Relaxed surfaces of B5Hf2MgLi (R3m)

Miller indices refer to the conventional cell with roughly a = 3.1 Å, c = 74.8 Å. A slab's termination, or an adsorbate's site, needn't be the most stable one. Unless it was free, the lattice is the bulk crystal's, which may come from another functional.

A (0001) slab (10 B, 4 Hf, 2 Li and 2 Mg atoms), relaxed in r2SCAN with the first 12 atoms held:
18
Lattice="3.1251 0 0 -1.5625 2.7064 0 0 0 37.1818" pbc="T T F"
B 1.563 0.902 12.417
B 0 1.804 12.417
Hf 0 0 14.156
B 1.563 0.902 15.906
B 0 1.804 15.906
Hf 0 0 17.655
B 1.563 0.902 19.389
B 0 1.804 19.39
Hf 0 0 21.127
B 1.563 0.902 22.864
B 0 1.804 22.869
Mg 0 0 24.614
Li 0 0 7.593
B 1.563 0.902 8.953
B 0 1.804 8.953
Hf 0 0 10.672
Li 0 1.804 27.097
Mg 0 0 29.627

A (1 0 -1 13) slab (50 B, 20 Hf, 10 Li and 10 Mg atoms), relaxed in r2SCAN with the first 48 atoms held:
90
Lattice="3.1251 0 0 -1.5625 27.5996 0 0 0 29.5841" pbc="T T F"
B 0 17.164 11.751
Hf 1.563 19.121 11.828
B 0 21.089 11.902
Li 1.563 5.922 12.045
B 1.563 1.321 12.212
Li 0 11.946 12.207
Mg 0 3.289 12.284
B 1.563 13.658 12.4
Mg 1.563 9.026 12.581
B 1.563 21.472 12.718
Hf 0 23.439 12.792
B 1.563 25.393 12.871
B 0 14.038 13.218
Hf 1.563 15.975 13.305
B 0 17.931 13.384
B 0 25.776 13.688
Hf 0 0.132 13.766
B 1.563 2.093 13.843
B 1.563 18.314 14.201
Hf 0 20.272 14.278
B 1.563 22.239 14.351
Li 0 7.072 14.495
B 0 2.471 14.661
Mg 1.563 4.439 14.734
Li 1.563 13.096 14.657
B 0 14.808 14.85
Mg 0 10.176 15.031
B 0 22.622 15.168
Hf 1.563 24.589 15.242
B 0 26.543 15.321
B 1.563 15.188 15.668
Hf 0 17.126 15.755
B 1.563 19.081 15.834
B 1.563 26.926 16.138
Hf 1.563 1.282 16.216
B 0 3.243 16.292
B 0 19.464 16.651
Hf 1.563 21.422 16.728
B 0 23.389 16.801
Li 1.563 8.222 16.945
B 1.563 3.621 17.111
Li 0 14.246 17.107
Mg 0 5.589 17.184
B 1.563 15.958 17.3
Mg 1.563 11.326 17.481
B 1.563 23.772 17.618
Hf 0 25.739 17.691
B 0 0.093 17.771
B 1.563 11.407 7.936
B 0 11.67 8.283
Hf 1.563 13.789 8.403
B 0 15.564 8.581
B 1.563 16.026 9.234
Hf 0 17.99 9.371
B 1.563 19.812 9.509
B 0 12.556 9.945
Li 1.563 10.742 10.035
B 0 20.309 10.16
Mg 0 7.866 10.268
Hf 1.563 22.271 10.344
B 0 24.119 10.487
B 1.563 12.935 10.739
Hf 0 14.841 10.889
B 1.563 16.804 10.918
B 1.563 24.609 11.139
Hf 0 26.615 11.305
B 0 0.815 11.499
B 0 16.406 18.054
Hf 1.563 18.289 18.204
B 0 20.26 18.37
B 1.563 0.464 18.606
Hf 0 2.418 18.624
B 1.563 4.357 18.763
B 1.563 20.747 19.031
Hf 0 22.593 19.18
Li 0 9.399 19.309
B 1.563 24.559 19.363
Li 1.563 15.361 19.49
B 0 4.683 19.572
Mg 1.563 6.728 19.607
Mg 0 12.48 19.933
B 0 25.056 20.005
Hf 1.563 26.896 20.143
B 1.563 1.253 20.319
B 0 1.737 20.954
Hf 1.563 3.571 21.105
B 0 5.513 21.289
Li 1.563 10.331 21.652
B 1.563 5.927 21.839
Mg 0 7.604 22.399

A (0 1 -1 11) slab (50 B, 20 Hf, 10 Li and 10 Mg atoms), relaxed in r2SCAN with the first 46 atoms held:
90
Lattice="3.1251 0 0 1.5625 26.8826 0 0 0 29.9787" pbc="T T F"
Li 3.125 9.078 11.771
Mg 1.563 11.81 11.886
B 3.125 19.983 12.22
B 3.125 0.58 12.279
Hf 1.563 18.036 12.418
Mg 3.125 6.101 12.531
Hf 3.125 25.517 12.477
B 3.125 16.111 12.624
B 1.563 4.146 12.725
B 1.563 23.559 12.67
B 1.563 15.775 13.461
B 3.125 23.225 13.508
B 3.125 3.809 13.561
Hf 1.563 21.266 13.701
Hf 1.563 1.861 13.759
Li 3.125 14.081 13.759
B 3.125 19.318 13.897
B 1.563 26.797 13.956
Li 1.563 8.079 14.287
Mg 3.125 10.811 14.401
B 1.563 18.984 14.736
B 3.125 26.463 14.794
Hf 3.125 17.037 14.933
Mg 1.563 5.102 15.046
Hf 1.563 24.518 14.992
B 1.563 15.112 15.139
B 3.125 3.147 15.24
B 3.125 22.56 15.185
B 3.125 14.776 15.976
B 1.563 22.226 16.023
B 1.563 2.809 16.077
Hf 3.125 20.267 16.216
Hf 3.125 0.862 16.274
Li 1.563 13.082 16.274
B 1.563 18.318 16.412
B 3.125 25.797 16.471
Li 3.125 7.079 16.802
Mg 1.563 9.812 16.917
B 3.125 17.985 17.251
B 1.563 25.464 17.309
Hf 1.563 16.038 17.448
Hf 3.125 23.519 17.507
Mg 3.125 4.103 17.561
B 3.125 14.113 17.654
B 1.563 21.56 17.7
B 1.563 2.148 17.755
Mg 3.125 7.761 7.218
B 1.563 6.137 7.869
B 3.125 5.747 8.436
Hf 1.563 3.823 8.739
B 3.125 2.014 9.006
Li 1.563 10.059 9.193
Mg 3.125 12.741 9.447
B 1.563 1.564 9.668
Mg 1.563 7.07 10.046
Hf 1.563 26.508 9.96
B 3.125 5.045 10.205
B 3.125 24.678 10.21
B 1.563 16.687 10.411
B 3.125 16.614 10.846
B 1.563 24.222 10.884
B 1.563 4.752 11.021
Hf 3.125 22.256 11.195
Hf 3.125 2.838 11.285
B 1.563 0.893 11.422
Li 1.563 14.758 11.427
B 1.563 20.439 11.481
B 3.125 1.688 18.496
B 1.563 13.792 18.489
B 3.125 21.23 18.557
Hf 1.563 19.278 18.701
Li 3.125 12.104 18.826
Hf 3.125 26.778 18.795
B 3.125 17.353 18.949
Li 1.563 6.308 19.142
B 1.563 24.788 19.087
Mg 3.125 8.962 19.466
B 1.563 17.031 19.789
B 3.125 24.337 19.769
Hf 3.125 15.072 19.924
Hf 1.563 22.507 20.024
B 1.563 13.199 20.208
B 3.125 20.55 20.315
B 3.125 12.928 21.031
B 1.563 20.095 20.993
Li 1.563 11.181 21.283
Hf 3.125 18.294 21.264
B 1.563 16.334 21.508
B 3.125 15.907 22.188
Hf 1.563 14.128 22.43

A (0 1 -1 11) slab (50 B, 20 Hf, 10 Li and 10 Mg atoms), relaxed in r2SCAN with the first 30 atoms held:
90
Lattice="3.1251 0 0 1.5625 26.8826 0 0 0 27.4374" pbc="T T F"
B 3.125 11.325 11.495
B 1.563 18.804 11.553
Li 1.563 0.086 11.884
Mg 3.125 2.819 11.999
B 1.563 10.992 12.333
B 3.125 18.471 12.392
Hf 3.125 9.045 12.531
Hf 1.563 16.526 12.59
Mg 3.125 23.992 12.643
B 1.563 7.12 12.737
B 3.125 14.567 12.783
B 1.563 22.038 12.838
B 3.125 6.784 13.574
B 1.563 14.234 13.621
B 3.125 21.7 13.674
Hf 3.125 12.275 13.813
Li 1.563 5.09 13.872
Hf 1.563 19.752 13.871
B 1.563 10.326 14.01
B 3.125 17.805 14.069
Li 1.563 25.97 14.399
Mg 1.563 1.82 14.514
B 3.125 9.993 14.848
B 1.563 17.472 14.907
Hf 1.563 8.046 15.046
Hf 3.125 15.527 15.105
Mg 1.563 22.993 15.159
B 3.125 6.121 15.252
B 1.563 13.568 15.298
B 3.125 21.039 15.353
Mg 3.125 25.64 7.329
Hf 3.125 10.995 7.545
Hf 1.563 18.444 7.61
B 1.563 9.294 7.818
B 3.125 16.655 7.815
B 1.563 24.01 7.982
B 3.125 8.862 8.537
B 1.563 16.237 8.493
B 3.125 23.635 8.566
Li 1.563 7.17 8.813
Hf 3.125 14.334 8.788
Hf 1.563 21.746 8.871
B 1.563 12.358 8.958
B 3.125 19.785 9.001
Li 3.125 1.08 9.32
Mg 1.563 3.804 9.552
B 3.125 12.009 9.777
B 1.563 19.448 9.836
Hf 1.563 10.093 10.052
Hf 3.125 17.534 10.091
B 3.125 8.126 10.208
Mg 1.563 24.967 10.154
B 1.563 15.577 10.253
B 3.125 22.966 10.331
B 1.563 7.785 11.048
B 3.125 15.225 11.078
B 1.563 22.643 11.138
Li 3.125 6.085 11.344
Hf 1.563 13.282 11.277
Hf 3.125 20.716 11.339
Li 3.125 3.969 16.047
B 1.563 5.775 16.042
B 3.125 13.223 16.128
B 1.563 20.698 16.18
Hf 1.563 11.267 16.3
Hf 3.125 18.748 16.355
B 3.125 9.332 16.557
B 1.563 16.817 16.623
Li 3.125 24.968 16.901
Mg 3.125 0.796 16.966
B 1.563 9.014 17.402
B 3.125 16.482 17.457
Hf 3.125 7.014 17.575
B 1.563 5.021 17.747
Hf 1.563 14.472 17.651
Mg 3.125 21.926 17.731
B 3.125 12.555 17.852
B 1.563 20.031 17.871
B 3.125 4.646 18.122
Li 1.563 2.956 18.529
B 1.563 12.163 18.562
B 3.125 19.622 18.596
Hf 3.125 10.388 18.847
Hf 1.563 17.895 18.909
B 1.563 8.347 19.176
B 3.125 15.83 19.224
Li 1.563 24.165 19.278
Mg 3.125 26.778 19.451
B 3.125 8.178 19.64
B 1.563 15.643 19.683

A (01-18) slab (40 B, 16 Hf, 8 Li and 8 Mg atoms), relaxed in r2SCAN with the first 30 atoms held:
72
Lattice="3.1251 0 0 0 26.0054 0 0 0 26.7338" pbc="T T F"
B 1.563 5.439 11.348
Hf 1.563 18.739 11.434
Mg 1.563 12.49 11.507
Hf 0 3.52 11.732
Li 0 9.759 11.657
B 0 16.843 11.825
B 0 24.009 12.017
B 1.563 1.601 12.117
Hf 1.563 22.077 12.398
Mg 0 6.87 12.7
B 1.563 16.589 12.691
B 0 20.157 12.782
B 0 1.35 12.984
B 1.563 4.943 13.083
Li 0 14.932 13.151
Hf 1.563 25.439 13.369
B 1.563 19.906 13.649
B 0 23.508 13.75
B 0 4.688 13.948
Hf 0 17.988 14.034
Mg 0 11.739 14.107
Hf 1.563 2.769 14.333
Li 1.563 9.008 14.257
B 1.563 16.092 14.425
B 1.563 23.258 14.617
B 0 0.85 14.717
Hf 0 21.326 14.998
Mg 1.563 6.119 15.3
B 0 15.838 15.291
B 1.563 19.406 15.382
Mg 0 8.026 7.237
B 1.563 6.492 8.067
B 0 6.165 8.677
B 0 24.885 8.819
Li 1.563 10.505 9.01
Mg 0 13.206 8.981
Hf 1.563 4.265 9.153
B 1.563 24.734 9.299
B 0 2.488 9.577
B 1.563 17.192 9.569
Hf 0 22.729 9.806
B 0 17.163 10.01
Mg 1.563 7.63 10.139
B 1.563 2.142 10.325
B 1.563 20.987 10.263
B 0 5.648 10.494
Hf 0 0.234 10.726
Li 1.563 15.377 10.779
B 0 20.647 10.996
B 1.563 24.247 11.126
B 1.563 0.594 15.597
B 0 4.144 15.724
Li 1.563 14.196 15.784
Hf 0 24.651 15.941
B 0 19.166 16.251
B 1.563 22.762 16.382
B 1.563 3.771 16.484
Hf 1.563 17.265 16.593
Li 0 8.452 16.662
Mg 1.563 11.126 16.723
Hf 0 2.024 16.941
B 0 15.414 17.049
B 0 22.5 17.237
B 1.563 0.087 17.405
Hf 1.563 20.547 17.581
B 1.563 15.235 17.899
B 0 18.672 18.049
B 0 25.724 18.114
Li 0 13.514 18.318
Hf 1.563 23.979 18.502
B 1.563 18.329 18.777
Hf 0 16.555 19.168

A (10-17) slab (40 B, 16 Hf, 8 Li and 8 Mg atoms), relaxed in r2SCAN with the first 28 atoms held:
72
Lattice="3.1251 0 0 -1.5625 25.7696 0 0 0 25.5165" pbc="T T F"
B 0 4.989 11.041
B 0 19.962 10.979
B 1.563 23.565 10.999
Mg 0 12.036 11.121
Li 1.563 14.974 11.309
Hf 0 25.482 11.445
B 0 16.618 11.824
B 0 1.616 11.894
B 1.563 5.205 11.917
B 1.563 20.183 11.853
Hf 0 22.09 12.302
Mg 0 7.123 12.363
Li 1.563 9.754 12.629
B 1.563 16.835 12.7
B 1.563 24.008 12.748
B 1.563 1.836 12.769
Hf 0 3.742 13.218
Hf 0 18.721 13.154
B 1.563 20.625 13.603
B 0 24.228 13.622
B 1.563 5.652 13.665
Mg 1.563 12.699 13.745
Li 0 15.637 13.933
Hf 0 0.376 14.068
B 1.563 17.281 14.448
B 1.563 2.279 14.518
B 0 5.868 14.541
B 0 20.846 14.477
B 1.563 22.8 7.773
Hf 0 2.501 8.036
Hf 0 17.415 7.98
B 0 22.915 8.277
B 1.563 19.157 8.427
B 1.563 4.164 8.503
Mg 1.563 11.494 8.594
Li 0 14.359 8.701
Hf 1.563 24.855 8.852
B 1.563 16.075 9.214
B 0 19.468 9.181
B 1.563 0.968 9.258
B 0 4.505 9.28
Hf 1.563 21.382 9.632
Mg 1.563 6.376 9.663
Li 0 9.138 9.991
B 0 1.202 10.117
B 0 16.215 10.066
B 0 23.342 10.11
Hf 1.563 3.065 10.634
Hf 1.563 18.064 10.582
Mg 1.563 7.829 14.937
Hf 1.563 22.773 14.884
Li 0 10.432 15.143
B 0 17.464 15.297
B 0 2.494 15.406
B 0 24.64 15.392
Hf 1.563 19.444 15.797
Hf 1.563 4.455 15.866
B 0 6.366 16.317
Li 1.563 15.967 16.331
B 0 21.324 16.288
B 1.563 24.861 16.259
Mg 0 13.163 16.356
Hf 1.563 0.986 16.661
B 1.563 6.624 16.968
B 1.563 21.653 17.025
B 0 17.767 17.127
B 0 2.912 17.241
Hf 0 23.364 17.481
B 1.563 17.797 17.564
B 1.563 3.036 17.743
Li 1.563 10.841 17.674
Mg 0 8.125 17.882

A (10-17) slab (40 B, 16 Hf, 8 Li and 8 Mg atoms), relaxed in r2SCAN with the first 30 atoms held:
72
Lattice="3.1251 0 0 -1.5625 25.7696 0 0 0 26.8891" pbc="T T F"
Hf 0 3.742 11.517
Hf 0 18.721 11.453
B 1.563 20.625 11.902
B 0 24.228 11.922
B 1.563 5.652 11.965
Mg 1.563 12.699 12.045
Li 0 15.637 12.233
Hf 0 0.376 12.368
B 1.563 17.281 12.748
B 1.563 2.279 12.818
B 0 5.868 12.841
B 0 20.846 12.777
Hf 1.563 22.753 13.226
Mg 1.563 7.786 13.287
Li 0 10.417 13.552
B 0 17.499 13.623
B 0 2.5 13.692
B 0 24.671 13.671
Hf 1.563 4.405 14.141
Hf 1.563 19.384 14.077
B 0 21.289 14.526
B 1.563 24.892 14.546
B 0 6.315 14.589
Mg 0 13.362 14.669
Li 1.563 16.3 14.857
Hf 1.563 1.039 14.992
B 0 2.942 15.442
B 0 17.944 15.372
B 1.563 21.509 15.401
B 1.563 6.531 15.465
B 1.563 15.884 7.941
B 0 16.078 8.332
B 0 23.465 8.697
Hf 1.563 18.146 8.843
B 1.563 23.601 9.183
B 0 19.862 9.337
Mg 0 11.989 9.534
B 0 5.292 9.696
Hf 0 25.586 9.758
Li 1.563 14.854 9.889
B 1.563 5.335 10.137
B 0 16.648 10.126
B 1.563 20.16 10.101
B 0 1.543 10.272
Hf 0 22.056 10.561
Mg 0 7.369 10.674
B 1.563 1.857 11.013
B 1.563 16.869 10.984
B 1.563 24.027 11.026
Li 1.563 9.887 11.051
Hf 0 23.441 15.819
Mg 0 8.407 15.961
Li 1.563 11.088 16.149
B 1.563 18.235 16.194
B 1.563 3.153 16.317
B 1.563 25.323 16.326
Hf 0 5.039 16.728
Hf 0 20.058 16.691
B 1.563 6.902 17.242
B 1.563 21.953 17.225
B 0 25.552 17.19
Mg 1.563 14.035 17.261
Li 0 16.933 17.393
Hf 0 1.732 17.59
B 0 22.295 17.951
B 0 7.053 18.106
B 1.563 3.571 18.15
Hf 1.563 24.023 18.401
Mg 1.563 8.948 18.64
Li 0 11.629 18.593
B 0 3.903 18.879
Hf 1.563 5.647 19.326

A (1 0 -1 10) slab (40 B, 16 Hf, 8 Li and 8 Mg atoms), relaxed in r2SCAN with the first 30 atoms held:
72
Lattice="3.1251 0 0 0 26.5628 0 0 0 27.8408" pbc="T T F"
B 1.563 26.476 11.597
Li 1.563 14.067 12.241
Mg 0 11.125 12.344
B 1.563 19.305 12.268
B 0 0.219 12.446
Hf 0 21.247 12.526
B 0 15.754 12.591
Hf 1.563 2.159 12.704
B 1.563 23.199 12.78
B 0 4.104 12.961
B 1.563 16.057 13.441
B 0 23.505 13.629
Hf 0 17.978 13.706
B 1.563 4.406 13.811
Hf 1.563 25.457 13.883
B 1.563 19.918 13.965
B 0 0.832 14.143
Mg 0 6.358 14.065
Li 1.563 9.003 14.07
Li 0 14.986 14.787
B 0 20.224 14.814
Mg 1.563 12.044 14.89
B 1.563 1.138 14.991
B 1.563 16.673 15.137
Hf 1.563 22.166 15.072
Hf 0 3.078 15.25
B 0 24.118 15.326
B 1.563 5.024 15.506
B 0 16.976 15.986
B 1.563 24.424 16.174
B 0 13.934 7.935
B 1.563 14.163 8.306
Hf 0 16.263 8.62
B 1.563 18.011 8.958
B 0 18.412 9.656
Mg 1.563 10.195 9.918
Li 0 13.077 9.968
B 1.563 14.894 10.043
Hf 1.563 20.368 9.982
B 0 22.174 10.289
B 1.563 3.519 10.736
B 0 15.195 10.873
B 1.563 22.604 10.979
B 0 3.616 11.171
Hf 1.563 17.082 11.191
Hf 0 24.581 11.343
B 0 19.023 11.403
Mg 1.563 5.68 11.51
Li 0 8.231 11.629
Hf 1.563 18.886 16.25
B 0 5.317 16.361
Hf 0 26.372 16.409
Li 0 9.917 16.582
B 0 20.851 16.6
B 1.563 1.719 16.718
Mg 1.563 7.232 16.666
Li 1.563 15.841 17.266
B 1.563 21.271 17.299
Mg 0 12.942 17.401
B 0 2.028 17.565
Hf 0 23.092 17.614
Hf 1.563 3.96 17.764
B 1.563 25.037 17.975
B 0 5.862 18.088
B 0 25.469 18.66
B 1.563 6.1 18.934
Hf 1.563 0.716 18.98
Li 1.563 10.69 18.966
B 0 2.646 19.332
Mg 0 8.035 19.279
B 1.563 3.065 20.024
Hf 0 4.83 20.295

A (1 0 -1 10) slab (40 B, 16 Hf, 8 Li and 8 Mg atoms), relaxed in r2SCAN with the first 27 atoms held:
72
Lattice="3.1251 0 0 0 26.5628 0 0 0 25.1018" pbc="T T F"
B 0 11.461 10.96
B 1.563 18.909 11.148
Hf 1.563 13.382 11.226
B 0 26.373 11.331
Hf 0 20.861 11.403
B 0 15.322 11.485
Mg 1.563 1.763 11.585
Li 0 4.407 11.589
B 1.563 22.799 11.662
Li 1.563 10.39 12.306
B 1.563 15.628 12.333
Mg 0 7.449 12.409
B 0 23.105 12.511
Hf 0 17.57 12.591
B 0 12.077 12.656
B 1.563 19.522 12.845
Hf 1.563 25.045 12.769
B 0 0.428 13.026
B 1.563 12.38 13.506
B 0 19.828 13.694
Hf 0 14.301 13.771
B 1.563 0.729 13.876
Hf 1.563 21.78 13.948
B 1.563 16.241 14.03
Mg 0 2.682 14.13
Li 1.563 5.326 14.135
B 0 23.718 14.208
Hf 0 15.81 7.566
Hf 1.563 23.258 7.74
B 1.563 17.591 7.828
B 0 10.228 8.011
B 0 24.964 8.038
B 1.563 10.46 8.385
B 0 17.988 8.516
Hf 0 12.508 8.727
B 1.563 25.377 8.775
B 1.563 14.432 8.917
Hf 1.563 19.877 8.884
Mg 0 0.719 8.96
Li 1.563 3.51 9.053
B 0 21.847 9.098
B 0 14.726 9.768
B 1.563 22.172 9.931
Mg 1.563 6.46 9.988
Li 0 9.357 10.031
B 1.563 11.164 10.138
Hf 1.563 16.645 10.077
B 0 18.595 10.304
Hf 0 24.088 10.264
B 1.563 26.044 10.481
Li 0 11.277 14.815
B 0 16.543 14.893
Mg 1.563 8.31 14.953
B 1.563 24.006 15.082
B 1.563 12.974 15.183
Hf 1.563 18.533 15.171
Hf 0 26.02 15.332
B 0 20.455 15.441
B 1.563 1.383 15.618
B 0 13.303 15.982
B 0 1.702 16.248
B 1.563 20.825 16.167
Hf 1.563 15.113 16.302
Hf 0 22.602 16.496
Li 0 6.197 16.655
B 0 17.139 16.684
B 1.563 24.617 16.878
Mg 1.563 3.331 16.951
B 1.563 17.307 17.159
Li 1.563 12.162 17.321
B 0 24.805 17.346
Mg 0 9.397 17.374

A (01-15) slab (40 B, 16 Hf, 8 Li and 8 Mg atoms), relaxed in r2SCAN with the first 29 atoms held:
72
Lattice="3.1251 0 0 1.5625 25.3878 0 0 0 26.5006" pbc="T T F"
B 1.563 23.15 11.051
B 1.563 4.775 11.4
B 1.563 16.002 11.594
Hf 3.125 21.268 11.628
B 3.125 1.191 11.67
Mg 3.125 11.64 11.723
Li 1.563 8.939 12.152
B 1.563 19.397 12.207
Hf 3.125 24.711 12.25
B 3.125 4.61 12.287
B 3.125 15.838 12.481
B 1.563 22.83 12.827
Hf 1.563 2.74 12.867
Li 1.563 14.237 13.109
B 3.125 19.236 13.095
B 3.125 0.871 13.446
Mg 1.563 6.172 13.486
Hf 1.563 17.367 13.674
B 3.125 22.669 13.714
B 3.125 4.294 14.064
B 1.563 0.71 14.333
B 3.125 15.521 14.257
Hf 1.563 20.787 14.291
Mg 1.563 11.159 14.387
Li 3.125 8.458 14.816
B 3.125 18.916 14.87
Hf 1.563 24.231 14.913
B 1.563 4.129 14.951
B 1.563 15.358 15.145
B 1.563 23.67 7.77
Mg 1.563 6.853 7.967
B 3.125 23.559 8.273
B 3.125 1.786 8.4
B 1.563 1.714 8.916
B 3.125 5.418 8.953
Hf 1.563 21.651 8.974
Mg 1.563 12.138 9.14
B 3.125 16.119 9.315
Li 3.125 9.465 9.461
B 1.563 5.174 9.603
B 3.125 19.971 9.61
Hf 1.563 25.164 9.57
B 1.563 16.135 9.756
B 3.125 23.275 10.139
Hf 3.125 3.308 10.191
B 1.563 19.711 10.371
Li 3.125 14.444 10.71
B 1.563 1.368 10.771
Mg 3.125 6.718 10.901
Hf 3.125 17.886 10.981
Hf 3.125 2.228 15.493
B 3.125 22.354 15.525
Li 3.125 13.776 15.806
B 1.563 18.775 15.76
B 1.563 0.393 16.137
Mg 3.125 5.593 16.251
Hf 3.125 16.909 16.292
B 1.563 22.2 16.411
B 1.563 3.742 16.745
B 1.563 15.12 16.939
Hf 3.125 20.276 16.948
B 3.125 0.204 17.015
Mg 3.125 10.831 17.059
Li 1.563 8.153 17.262
B 3.125 3.454 17.547
Hf 3.125 23.767 17.511
B 1.563 18.462 17.602
B 3.125 15.026 17.803
Hf 1.563 1.813 18.132
Li 1.563 13.358 18.396
B 3.125 18.188 18.354
Hf 1.563 16.469 18.929

A (1 0 -1 13) slab (50 B, 20 Hf, 10 Li and 10 Mg atoms), relaxed in r2SCAN with the first 32 atoms held:
90
Lattice="3.1251 0 0 -1.5625 27.5996 0 0 0 27.1623" pbc="T T F"
Mg 0 25.138 11.379
B 0 7.908 11.494
Mg 0 3.276 11.675
B 0 15.722 11.813
Hf 1.563 17.689 11.886
B 0 19.643 11.966
B 1.563 8.288 12.313
Hf 0 10.225 12.4
B 1.563 12.181 12.478
B 1.563 20.026 12.782
Hf 0 21.981 12.861
B 1.563 23.942 12.937
B 0 12.564 13.295
Hf 1.563 14.521 13.373
B 0 16.489 13.446
Li 1.563 1.322 13.589
Li 0 7.346 13.751
B 0 24.321 13.756
Mg 1.563 26.288 13.829
B 1.563 9.058 13.944
Mg 1.563 4.426 14.125
B 1.563 16.872 14.263
Hf 0 18.839 14.336
B 1.563 20.793 14.416
B 0 9.438 14.762
Hf 1.563 11.375 14.85
B 0 13.331 14.928
B 0 21.176 15.232
Hf 1.563 23.132 15.311
B 0 25.092 15.387
B 1.563 13.714 15.745
Hf 0 15.671 15.823
Hf 0 7.996 7.544
B 1.563 9.784 7.684
Hf 0 19.582 7.93
B 1.563 17.794 7.974
B 1.563 21.407 8.136
B 0 10.248 8.34
Hf 1.563 12.221 8.458
B 0 14.01 8.628
Li 0 26.661 8.708
B 0 21.898 8.807
Mg 1.563 23.809 8.848
Li 0 5.094 8.858
B 1.563 6.892 9.014
Mg 1.563 2.15 9.284
B 1.563 14.508 9.278
Hf 0 16.516 9.309
B 1.563 18.486 9.551
B 0 7.195 9.82
Hf 1.563 9.095 9.995
B 0 11.055 10.008
B 0 18.867 10.343
Hf 1.563 20.813 10.443
B 0 22.756 10.48
B 1.563 11.437 10.823
Hf 0 13.374 10.958
B 1.563 15.338 10.967
Li 0 0.213 11.126
Li 1.563 6.202 11.272
B 1.563 23.159 11.285
Li 0 2.494 15.933
B 1.563 17.627 15.934
Li 1.563 8.451 16.161
B 1.563 25.41 16.215
Mg 0 27.453 16.186
B 0 10.203 16.385
Mg 0 5.509 16.567
B 0 18.022 16.749
Hf 1.563 19.988 16.759
B 0 21.931 16.856
B 1.563 10.541 17.189
Hf 0 12.585 17.329
B 1.563 14.543 17.457
B 1.563 22.3 17.654
Hf 0 24.262 17.884
B 1.563 26.268 17.866
B 0 15.029 18.121
Hf 1.563 16.852 18.291
Li 1.563 3.469 18.385
B 0 26.691 18.399
Li 0 9.246 18.487
B 0 18.834 18.455
B 1.563 11.176 18.934
Mg 0 0.734 19.004
Mg 1.563 6.486 18.996
B 1.563 19.314 19.084
B 1.563 22.975 19.237
Hf 0 21.199 19.272
B 0 11.275 19.358
